Relaxed structures: RuAl(110) on NaF(110) (rock salt structure)

The metal film is strained to fit the substrate, and the learned potential PET-MAD placed it. DFT then relaxed the substrate's upper half and the film's two nearest planes, with the rest of the film rigid.

The substrate's slab alone (36 F and 36 Na atoms), relaxed in r2SCAN+rVV10:
72
Lattice="0 9.1413 0 -9.6958 0 0 0 0 27.8602" pbc="T T F"
F -6.464 2.282 5.5
F -3.232 2.282 5.5
F -0.001 2.282 5.5
Na -6.463 4.567 5.534
Na -3.231 4.567 5.534
Na 0.001 4.567 5.534
F -6.464 6.853 5.5
F -3.232 6.853 5.5
F -0.001 6.853 5.5
Na -6.463 9.138 5.534
Na -3.231 9.138 5.534
Na 0.001 9.138 5.534
Na -8.08 2.283 7.053
Na -4.848 2.283 7.053
Na -1.616 2.283 7.053
F -8.079 4.569 7.065
F -4.847 4.569 7.065
F -1.615 4.569 7.065
Na -8.08 6.854 7.053
Na -4.848 6.854 7.053
Na -1.616 6.854 7.053
F -8.079 9.139 7.065
F -4.847 9.139 7.065
F -1.615 9.139 7.065
Na -6.464 0 8.72
Na -3.232 0 8.72
Na 0 0 8.72
F -6.464 2.285 8.72
F -3.232 2.285 8.72
F 0 2.285 8.72
Na -6.464 4.571 8.72
Na -3.232 4.571 8.72
Na 0 4.571 8.72
F -6.464 6.856 8.72
F -3.232 6.856 8.72
F 0 6.856 8.72
F -8.08 0 10.336
F -4.848 0 10.336
F -1.616 0 10.336
Na -8.08 2.285 10.336
Na -4.848 2.285 10.336
Na -1.616 2.285 10.336
F -8.08 4.571 10.336
F -4.848 4.571 10.336
F -1.616 4.571 10.336
Na -8.08 6.856 10.336
Na -4.848 6.856 10.336
Na -1.616 6.856 10.336
Na -6.465 0.001 12.001
Na -3.233 0.001 12.001
Na -0.002 0.001 12.001
F -6.466 2.287 11.993
F -3.234 2.287 11.993
F -0.003 2.287 11.993
Na -6.465 4.571 12.001
Na -3.233 4.571 12.001
Na -0.002 4.571 12.001
F -6.466 6.857 11.993
F -3.234 6.857 11.993
F -0.003 6.857 11.993
F -8.083 0.002 13.549
F -4.851 0.002 13.549
F -1.619 0.002 13.549
Na -8.086 2.285 13.523
Na -4.854 2.285 13.523
Na -1.622 2.285 13.523
F -8.083 4.573 13.549
F -4.851 4.573 13.549
F -1.619 4.573 13.549
Na -8.086 6.855 13.523
Na -4.854 6.855 13.523
Na -1.622 6.855 13.523

The strained film alone (28 Al and 28 Ru atoms), relaxed in r2SCAN+rVV10:
56
Lattice="0 9.1413 0 -9.6958 0 0 0 0 27.8602" pbc="T T F"
Ru -5.859 0.141 15.869
Al -1.011 0.141 15.891
Al -7.936 1.447 15.891
Ru -3.088 1.447 15.869
Al -5.166 2.753 15.891
Ru -0.318 2.753 15.869
Ru -7.244 4.059 15.869
Al -2.396 4.059 15.891
Al -9.321 5.365 15.891
Ru -4.473 5.365 15.869
Al -6.551 6.671 15.891
Ru -1.703 6.671 15.869
Ru -8.629 7.976 15.869
Al -3.781 7.977 15.891
Al -4.473 0.793 17.946
Al -1.703 2.099 17.946
Al -8.629 3.405 17.946
Al -5.859 4.711 17.946
Al -3.088 6.017 17.946
Al -0.318 7.323 17.946
Al -7.244 8.629 17.946
Ru -9.321 0.793 17.96
Ru -6.551 2.099 17.96
Ru -3.781 3.405 17.96
Ru -1.011 4.711 17.96
Ru -7.936 6.017 17.96
Ru -5.166 7.323 17.96
Ru -2.396 8.629 17.96
Ru -5.859 0.14 20.024
Al -1.011 0.14 20.024
Al -7.936 1.446 20.024
Ru -3.088 1.446 20.024
Al -5.166 2.752 20.024
Ru -0.318 2.752 20.024
Ru -7.244 4.058 20.024
Al -2.396 4.058 20.024
Al -9.321 5.364 20.024
Ru -4.473 5.364 20.024
Al -6.551 6.67 20.024
Ru -1.703 6.67 20.024
Ru -8.629 7.976 20.024
Al -3.781 7.976 20.024
Ru -9.321 0.793 22.129
Al -4.473 0.793 22.129
Ru -6.551 2.099 22.129
Al -1.703 2.099 22.129
Al -8.629 3.405 22.129
Ru -3.781 3.405 22.129
Al -5.859 4.711 22.129
Ru -1.011 4.711 22.129
Ru -7.936 6.017 22.129
Al -3.088 6.017 22.129
Ru -5.166 7.323 22.129
Al -0.318 7.323 22.129
Al -7.244 8.629 22.129
Ru -2.396 8.629 22.129
